Relaxed structures from a DFT study of interstitial H at the Frank partial of interstitial type in Si (Fd-3m)

They can include metastable forms and reference structures, such as a clean host or a free molecule. Learned potentials proposed many of the starting structures, and made any amorphous part.

The defect in the dipole's cell (HSi624, charge -2, net moment 1 μB), relaxed in r2SCAN:
625
Lattice="20.0514 -20.3168 -0.0005 20.2121 20.3168 -0.0013 0 0 15.3992" pbc="T T T"
Si 25.347 -12.403 0.021
Si 18.624 -9.765 0.018
Si 14.106 -9.133 0.002
Si 20.874 -9.028 0.04
Si 14.131 -6.746 0.042
Si 25.559 6.79 0.034
Si 18.809 9.018 0.038
Si 25.593 9.178 -0.001
Si 21.059 9.766 0.015
Si 14.34 12.394 0.022
Si 25.364 -10.061 0.06
Si 27.651 -9.536 0.105
Si 27.649 -7.156 0.122
Si 20.899 -6.681 0.08
Si 29.918 -6.583 0.135
Si 23.175 -6.012 0.102
Si 16.363 -5.887 0.067
Si 23.21 -3.647 0.141
Si 16.383 -3.509 0.119
Si 11.806 -2.801 0.12
Si 18.659 -2.738 0.13
Si 21.039 2.744 0.127
Si 27.916 3.231 0.061
Si 23.312 3.525 0.113
Si 16.456 3.605 0.14
Si 23.333 5.906 0.062
Si 16.501 5.98 0.1
Si 9.775 6.555 0.133
Si 18.781 6.667 0.078
Si 12.041 7.135 0.121
Si 12.04 9.515 0.104
Si 14.325 10.051 0.059
Si 29.937 -4.194 0.182
Si 25.489 -2.964 0.17
Si 18.712 -0.367 0.194
Si 20.985 0.372 0.194
H 28.05 1.537 0.212
Si 14.17 2.896 0.169
Si 9.755 4.16 0.177
Si 25.444 -0.575 0.296
Si 14.18 0.479 0.283
Si 11.921 -0.291 0.426
Si 27.739 -0.167 0.5
Si 8.3 -1.34 1.472
Si 31.338 1.354 1.471
Si 6.013 -1.14 1.596
Si 33.633 1.149 1.6
Si 19.733 -19.149 1.749
Si 35.831 -1.944 1.738
Si 33.719 -1.114 1.659
Si 5.949 1.121 1.653
Si 3.838 1.95 1.737
Si 37.797 1.979 1.732
Si 22.085 18.345 1.73
Si 19.936 19.155 1.748
Si 17.54 -15.994 1.834
Si 6.403 -4.772 1.839
Si 8.52 -3.635 1.841
Si 31.16 3.664 1.831
Si 33.282 4.793 1.836
Si 22.139 16.002 1.833
Si 24.108 -16.067 1.868
Si 19.737 -15.208 1.853
Si 26.435 -13.259 1.945
Si 13.053 -13.192 1.867
Si 19.733 -12.876 1.897
Si 15.238 -12.221 1.888
Si 21.971 -12.155 1.92
Si 15.25 -9.861 1.926
Si 10.799 -9.552 1.892
Si 17.482 -9.016 1.947
Si 10.867 -7.182 1.888
Si 33.33 -4.739 1.9
Si 35.624 -4.247 1.869
Si 6.355 4.733 1.898
Si 28.827 7.233 1.886
Si 22.209 9.027 1.944
Si 28.892 9.601 1.893
Si 24.438 9.885 1.923
Si 17.713 12.151 1.919
Si 24.45 12.243 1.885
Si 19.95 12.879 1.896
Si 26.636 13.218 1.865
Si 13.253 13.251 1.947
Si 19.943 15.211 1.852
Si 28.737 -10.452 2.034
Si 21.993 -9.821 1.962
Si 24.271 -9.202 1.988
Si 31.003 -7.513 2.045
Si 24.294 -6.842 2.025
Si 17.506 -6.653 1.99
Si 12.975 -6.008 1.972
Si 19.769 -5.889 2.009
Si 12.976 -3.58 2.036
Si 24.476 2.734 2.034
Si 19.888 3.526 2.048
Si 26.711 3.653 2.043
Si 19.923 5.89 2.006
Si 26.71 6.068 1.974
Si 13.11 6.203 2.049
Si 22.185 6.663 1.985
Si 15.391 6.824 2.022
Si 8.689 7.488 2.043
Si 15.415 9.187 1.986
Si 17.692 9.815 1.96
Si 10.955 10.429 2.034
Si 26.576 -6.233 2.054
Si 26.607 -3.833 2.092
Si 19.806 -3.524 2.052
Si 22.092 -2.803 2.069
Si 15.231 -2.725 2.052
Si 22.118 -0.423 2.128
Si 17.574 0.424 2.126
Si 17.601 2.799 2.068
Si 10.792 3.153 2.137
Si 13.072 3.798 2.084
Si 28.901 -3.251 2.176
Si 15.31 -0.334 2.18
Si 24.381 0.334 2.185
Si 10.88 0.718 2.427
Si 28.824 -0.868 2.515
Si 8.827 -0.069 3.334
Si 30.853 0.065 3.338
Si 5.036 -1.932 3.544
Si 34.626 1.943 3.543
Si 32.53 -1.595 3.583
Si 2.88 -1.164 3.645
Si 36.783 1.172 3.643
Si 7.15 1.592 3.572
Si 20.749 -18.348 3.679
Si 36.833 -1.143 3.662
Si 2.836 1.15 3.662
Si 18.921 18.353 3.677
Si 20.816 -16.005 3.773
Si 23.035 -15.27 3.796
Si 16.444 -15.225 3.765
Si 23.065 -12.957 3.842
Si 16.405 -12.901 3.808
Si 18.622 -12.101 3.826
Si 11.942 -10.217 3.818
Si 9.717 -6.531 3.804
Si 5.197 -4.222 3.754
Si 9.745 -4.147 3.79
Si 32.244 -3.885 3.823
Si 7.441 3.877 3.819
Si 29.943 4.174 3.783
Si 34.485 4.236 3.751
Si 29.973 6.563 3.799
Si 32.095 7.737 3.795
Si 27.746 10.253 3.819
Si 21.065 12.107 3.824
Si 27.807 12.613 3.797
Si 23.28 12.915 3.806
Si 16.62 12.955 3.841
Si 23.238 15.237 3.764
Si 16.646 15.27 3.796
Si 18.863 16.009 3.773
Si 25.347 -12.404 3.872
Si 25.364 -10.063 3.911
Si 18.63 -9.759 3.869
Si 14.095 -9.146 3.854
Si 20.881 -9.018 3.89
Si 14.127 -6.755 3.894
Si 20.91 -6.667 3.931
Si 16.359 -5.89 3.918
Si 27.895 2.805 3.947
Si 23.336 5.9 3.912
Si 16.501 5.979 3.95
Si 18.781 6.667 3.927
Si 25.559 6.796 3.896
Si 18.808 9.018 3.888
Si 25.592 9.183 3.855
Si 21.059 9.765 3.866
Si 14.325 10.05 3.91
Si 14.34 12.394 3.872
Si 27.651 -9.538 3.957
Si 27.651 -7.159 3.976
Si 29.924 -6.604 3.999
Si 23.191 -5.986 3.952
Si 23.235 -3.61 3.993
Si 16.381 -3.512 3.97
Si 25.521 -2.908 4.022
Si 11.806 -2.8 3.971
Si 18.656 -2.739 3.98
Si 18.71 -0.368 4.044
Si 20.982 0.37 4.044
Si 21.043 2.742 3.974
Si 14.17 2.896 4.019
Si 23.321 3.517 3.958
Si 16.456 3.605 3.99
Si 9.755 4.16 4.027
Si 9.775 6.554 3.983
Si 12.041 7.135 3.971
Si 12.041 9.514 3.956
Si 29.943 -4.224 4.057
Si 25.511 -0.488 4.135
Si 14.18 0.479 4.133
Si 11.921 -0.291 4.276
Si 27.771 0.272 4.286
Si 8.3 -1.339 5.322
Si 31.37 1.344 5.328
Si 6.012 -1.139 5.446
Si 33.729 -1.117 5.511
Si 5.948 1.122 5.503
Si 33.659 1.146 5.45
Si 19.73 -19.149 5.598
Si 35.839 -1.948 5.59
Si 3.837 1.95 5.588
Si 37.794 1.98 5.579
Si 22.083 18.347 5.579
Si 19.934 19.156 5.598
Si 24.109 -16.067 5.718
Si 17.54 -15.993 5.684
Si 19.738 -15.206 5.703
Si 13.05 -13.199 5.716
Si 19.736 -12.874 5.747
Si 15.235 -12.223 5.736
Si 10.794 -9.558 5.74
Si 10.869 -7.188 5.736
Si 6.403 -4.77 5.69
Si 33.331 -4.739 5.75
Si 35.627 -4.25 5.72
Si 8.52 -3.633 5.692
Si 31.164 3.647 5.684
Si 6.355 4.732 5.748
Si 33.279 4.789 5.685
Si 28.819 7.212 5.732
Si 28.894 9.583 5.738
Si 24.45 12.244 5.737
Si 19.949 12.879 5.745
Si 26.635 13.22 5.716
Si 19.943 15.212 5.701
Si 22.137 16.006 5.681
Si 26.435 -13.26 5.796
Si 21.973 -12.151 5.769
Si 15.249 -9.863 5.775
Si 21.997 -9.816 5.812
Si 24.275 -9.193 5.837
Si 17.481 -9.016 5.797
Si 17.507 -6.654 5.839
Si 12.973 -6.009 5.822
Si 26.719 6.024 5.81
Si 22.186 6.659 5.834
Si 22.209 9.024 5.793
Si 15.415 9.186 5.836
Si 17.692 9.815 5.81
Si 24.436 9.886 5.776
Si 17.713 12.151 5.768
Si 13.254 13.251 5.798
Si 28.738 -10.453 5.885
Si 31.006 -7.522 5.905
Si 24.301 -6.831 5.874
Si 26.583 -6.216 5.901
Si 19.77 -5.887 5.859
Si 26.619 -3.809 5.938
Si 12.976 -3.58 5.886
Si 19.807 -3.523 5.901
Si 22.093 -2.799 5.92
Si 15.23 -2.725 5.902
Si 24.466 2.729 5.893
Si 17.602 2.799 5.917
Si 19.89 3.525 5.896
Si 26.719 3.586 5.868
Si 13.072 3.798 5.934
Si 19.924 5.889 5.855
Si 13.111 6.202 5.898
Si 15.391 6.824 5.872
Si 8.689 7.487 5.894
Si 10.957 10.423 5.89
Si 28.898 -3.171 5.994
Si 22.12 -0.423 5.976
Si 15.31 -0.334 6.03
Si 24.384 0.335 6.03
Si 17.573 0.424 5.976
Si 10.792 3.153 5.987
Si 28.806 -0.73 6.291
Si 10.88 0.718 6.277
Si 8.827 -0.068 7.183
Si 30.852 0.073 7.194
Si 5.035 -1.93 7.393
Si 32.528 -1.59 7.431
Si 7.149 1.592 7.422
Si 34.634 1.942 7.399
Si 20.747 -18.347 7.528
Si 2.878 -1.163 7.495
Si 36.836 -1.144 7.515
Si 2.834 1.15 7.512
Si 36.79 1.171 7.496
Si 18.923 18.352 7.529
Si 20.818 -16.004 7.623
Si 23.037 -15.269 7.646
Si 16.443 -15.225 7.614
Si 9.717 -6.533 7.649
Si 5.195 -4.218 7.603
Si 9.747 -4.149 7.638
Si 29.939 4.168 7.631
Si 34.484 4.234 7.601
Si 29.971 6.555 7.646
Si 32.091 7.734 7.642
Si 27.809 12.606 7.642
Si 23.236 15.243 7.612
Si 16.648 15.268 7.647
Si 18.864 16.008 7.623
Si 23.067 -12.955 7.691
Si 16.405 -12.901 7.656
Si 25.349 -12.401 7.721
Si 18.622 -12.1 7.675
Si 11.941 -10.22 7.664
Si 18.631 -9.758 7.718
Si 14.094 -9.147 7.702
Si 20.882 -9.016 7.739
Si 14.127 -6.756 7.742
Si 32.246 -3.878 7.67
Si 7.44 3.876 7.669
Si 25.565 6.769 7.732
Si 18.807 9.018 7.737
Si 25.597 9.164 7.696
Si 21.057 9.765 7.714
Si 27.746 10.244 7.661
Si 21.064 12.108 7.673
Si 14.342 12.394 7.722
Si 23.276 12.922 7.652
Si 16.621 12.954 7.691
Si 25.366 -10.058 7.76
Si 27.653 -9.531 7.805
Si 27.652 -7.15 7.822
Si 20.912 -6.665 7.78
Si 29.918 -6.571 7.836
Si 23.193 -5.982 7.801
Si 16.36 -5.89 7.767
Si 23.238 -3.606 7.842
Si 16.382 -3.512 7.819
Si 11.806 -2.799 7.819
Si 18.657 -2.739 7.83
Si 21.039 2.741 7.826
Si 27.883 2.81 7.811
Si 23.314 3.517 7.813
Si 16.457 3.605 7.84
Si 23.335 5.897 7.762
Si 16.501 5.979 7.799
Si 9.775 6.553 7.833
Si 18.78 6.666 7.777
Si 12.042 7.13 7.822
Si 12.043 9.507 7.806
Si 14.326 10.05 7.76
Si 29.934 -4.172 7.885
Si 25.524 -2.9 7.871
Si 18.711 -0.368 7.893
Si 20.983 0.37 7.893
Si 14.171 2.896 7.868
Si 9.755 4.159 7.877
Si 25.511 -0.48 7.985
Si 14.181 0.48 7.983
Si 11.922 -0.291 8.126
Si 27.767 0.292 8.137
Si 8.3 -1.339 9.17
Si 31.372 1.351 9.182
Si 6.013 -1.139 9.296
Si 33.659 1.148 9.303
Si 19.732 -19.149 9.45
Si 35.834 -1.947 9.44
Si 33.724 -1.115 9.363
Si 5.948 1.122 9.353
Si 3.836 1.95 9.437
Si 37.796 1.98 9.433
Si 22.084 18.346 9.431
Si 19.935 19.156 9.45
Si 17.543 -15.993 9.532
Si 6.403 -4.769 9.535
Si 8.52 -3.633 9.538
Si 31.165 3.652 9.533
Si 33.28 4.791 9.534
Si 22.138 16.004 9.533
Si 24.108 -16.067 9.568
Si 19.74 -15.206 9.551
Si 26.435 -13.26 9.644
Si 13.051 -13.197 9.562
Si 19.737 -12.874 9.595
Si 15.236 -12.222 9.584
Si 21.974 -12.15 9.618
Si 15.25 -9.862 9.623
Si 10.794 -9.557 9.586
Si 17.482 -9.016 9.645
Si 10.869 -7.187 9.582
Si 33.332 -4.737 9.598
Si 35.627 -4.249 9.568
Si 6.355 4.733 9.597
Si 28.82 7.214 9.578
Si 22.208 9.025 9.641
Si 28.895 9.585 9.583
Si 24.433 9.892 9.608
Si 17.714 12.151 9.619
Si 24.448 12.248 9.576
Si 19.95 12.879 9.595
Si 26.635 13.221 9.558
Si 13.253 13.252 9.646
Si 19.943 15.211 9.552
Si 28.738 -10.451 9.732
Si 21.998 -9.815 9.661
Si 24.276 -9.192 9.686
Si 31.004 -7.515 9.738
Si 24.301 -6.829 9.723
Si 17.507 -6.653 9.687
Si 26.583 -6.214 9.749
Si 12.974 -6.009 9.669
Si 19.77 -5.886 9.708
Si 12.977 -3.58 9.734
Si 24.465 2.731 9.747
Si 19.889 3.526 9.748
Si 26.715 3.595 9.726
Si 19.923 5.89 9.704
Si 26.716 6.03 9.663
Si 13.111 6.201 9.75
Si 22.184 6.661 9.682
Si 15.391 6.824 9.722
Si 8.689 7.488 9.742
Si 15.416 9.186 9.686
Si 17.692 9.815 9.66
Si 10.956 10.427 9.73
Si 26.62 -3.807 9.786
Si 19.807 -3.523 9.75
Si 28.898 -3.16 9.844
Si 22.094 -2.798 9.77
Si 15.23 -2.725 9.75
Si 22.12 -0.422 9.827
Si 17.575 0.424 9.826
Si 17.602 2.799 9.768
Si 10.792 3.153 9.837
Si 13.072 3.797 9.785
Si 15.311 -0.334 9.88
Si 24.382 0.337 9.881
Si 28.801 -0.717 10.147
Si 10.88 0.718 10.126
Si 8.827 -0.069 11.033
Si 30.849 0.083 11.049
Si 5.036 -1.933 11.243
Si 32.519 -1.588 11.282
Si 2.881 -1.164 11.345
Si 36.786 1.171 11.348
Si 7.15 1.592 11.272
Si 34.63 1.944 11.253
Si 20.748 -18.347 11.379
Si 36.832 -1.144 11.365
Si 2.835 1.15 11.362
Si 34.49 4.238 11.447
Si 18.92 18.353 11.379
Si 20.816 -16.004 11.473
Si 23.035 -15.27 11.495
Si 16.448 -15.223 11.462
Si 23.065 -12.956 11.54
Si 16.408 -12.899 11.504
Si 18.624 -12.1 11.524
Si 11.942 -10.215 11.511
Si 14.096 -9.145 11.55
Si 9.717 -6.53 11.495
Si 5.197 -4.222 11.453
Si 9.745 -4.146 11.486
Si 32.247 -3.88 11.518
Si 7.441 3.876 11.519
Si 29.942 4.179 11.479
Si 29.974 6.566 11.492
Si 32.096 7.74 11.488
Si 25.588 9.194 11.533
Si 27.745 10.257 11.502
Si 21.065 12.108 11.523
Si 27.806 12.615 11.487
Si 23.281 12.914 11.502
Si 16.62 12.955 11.541
Si 23.239 15.237 11.463
Si 16.646 15.27 11.497
Si 18.863 16.008 11.473
Si 25.347 -12.403 11.57
Si 25.364 -10.061 11.608
Si 18.631 -9.758 11.566
Si 20.883 -9.017 11.588
Si 14.127 -6.754 11.59
Si 20.911 -6.666 11.629
Si 16.36 -5.89 11.616
Si 23.333 5.904 11.611
Si 16.501 5.979 11.65
Si 18.781 6.667 11.627
Si 25.549 6.813 11.561
Si 18.809 9.018 11.588
Si 21.059 9.766 11.564
Si 14.325 10.051 11.609
Si 14.34 12.394 11.571
Si 27.651 -9.535 11.653
Si 27.65 -7.156 11.669
Si 29.92 -6.59 11.674
Si 23.192 -5.984 11.651
Si 29.94 -4.204 11.714
Si 23.236 -3.609 11.692
Si 16.381 -3.511 11.668
Si 25.523 -2.905 11.721
Si 11.806 -2.8 11.668
Si 18.657 -2.739 11.679
Si 18.713 -0.368 11.744
Si 20.986 0.37 11.746
Si 21.04 2.743 11.678
Si 27.886 2.822 11.666
Si 14.17 2.896 11.719
Si 23.316 3.52 11.666
Si 16.456 3.605 11.69
Si 9.755 4.16 11.727
Si 9.775 6.555 11.682
Si 12.041 7.135 11.67
Si 12.04 9.515 11.653
Si 25.507 -0.484 11.834
Si 14.181 0.479 11.832
Si 11.922 -0.291 11.975
Si 27.756 0.288 12.003
Si 8.3 -1.34 13.021
Si 31.359 1.36 13.044
Si 6.013 -1.14 13.146
Si 33.717 -1.114 13.213
Si 5.949 1.121 13.202
Si 33.649 1.15 13.155
Si 19.731 -19.149 13.3
Si 35.829 -1.945 13.29
Si 3.838 1.95 13.287
Si 37.794 1.979 13.283
Si 22.085 18.345 13.28
Si 19.936 19.155 13.299
Si 24.108 -16.067 13.418
Si 17.54 -15.994 13.384
Si 19.738 -15.207 13.402
Si 13.058 -13.187 13.409
Si 19.734 -12.875 13.446
Si 15.242 -12.218 13.432
Si 10.798 -9.55 13.434
Si 10.867 -7.181 13.431
Si 6.404 -4.772 13.387
Si 33.329 -4.738 13.448
Si 35.624 -4.248 13.418
Si 8.52 -3.635 13.389
Si 31.175 3.673 13.377
Si 6.355 4.733 13.447
Si 33.291 4.8 13.38
Si 28.825 7.239 13.42
Si 28.89 9.605 13.427
Si 24.451 12.243 13.432
Si 19.95 12.879 13.445
Si 26.637 13.218 13.411
Si 19.943 15.211 13.402
Si 22.139 16.002 13.382
Si 26.435 -13.259 13.494
Si 21.972 -12.153 13.468
Si 15.252 -9.859 13.471
Si 21.995 -9.819 13.511
Si 24.273 -9.199 13.535
Si 17.483 -9.015 13.494
Si 17.507 -6.652 13.537
Si 12.975 -6.008 13.518
Si 26.689 3.695 13.52
Si 26.698 6.095 13.484
Si 22.185 6.664 13.532
Si 22.209 9.027 13.492
Si 15.415 9.187 13.536
Si 17.692 9.815 13.51
Si 24.438 9.885 13.467
Si 17.714 12.151 13.468
Si 13.252 13.252 13.496
Si 28.737 -10.451 13.582
Si 31.002 -7.51 13.591
Si 24.296 -6.838 13.571
Si 26.579 -6.225 13.598
Si 19.77 -5.888 13.557
Si 26.619 -3.822 13.632
Si 12.976 -3.579 13.583
Si 19.806 -3.523 13.599
Si 22.093 -2.802 13.619
Si 15.231 -2.725 13.6
Si 24.471 2.74 13.601
Si 17.601 2.799 13.617
Si 19.888 3.527 13.597
Si 13.072 3.798 13.634
Si 19.923 5.891 13.555
Si 13.11 6.203 13.598
Si 15.391 6.824 13.571
Si 8.689 7.488 13.592
Si 10.955 10.43 13.582
Si 28.914 -3.217 13.667
Si 22.125 -0.422 13.679
Si 15.31 -0.334 13.729
Si 24.392 0.334 13.735
Si 17.574 0.424 13.676
Si 10.792 3.153 13.687
Si 28.819 -0.82 13.963
Si 10.88 0.718 13.976
Si 8.827 -0.07 14.883
Si 30.826 0.066 14.892
Si 5.036 -1.933 15.093
Si 32.513 -1.589 15.132
Si 7.15 1.592 15.122
Si 34.626 1.942 15.102
Si 20.749 -18.347 15.228
Si 2.88 -1.165 15.195
Si 36.834 -1.143 15.212
Si 2.836 1.149 15.211
Si 36.784 1.171 15.198
Si 18.921 18.352 15.228
Si 20.816 -16.004 15.323
Si 23.035 -15.27 15.345
Si 16.442 -15.226 15.314
Si 9.718 -6.533 15.35
Si 5.197 -4.222 15.303
Si 9.745 -4.148 15.338
Si 34.484 4.235 15.301
Si 30.014 4.321 15.321
Si 30.011 6.665 15.342
Si 32.128 7.783 15.339
Si 27.807 12.61 15.342
Si 23.238 15.237 15.313
Si 16.645 15.27 15.347
Si 18.863 16.008 15.322
Si 23.065 -12.956 15.391
Si 16.402 -12.903 15.356
Si 18.618 -12.105 15.375
Si 11.954 -10.185 15.363
Si 32.245 -3.881 15.371
Si 7.44 3.876 15.369
Si 27.749 10.249 15.362
Si 21.065 12.108 15.373
Si 23.281 12.915 15.354
Si 16.62 12.955 15.391
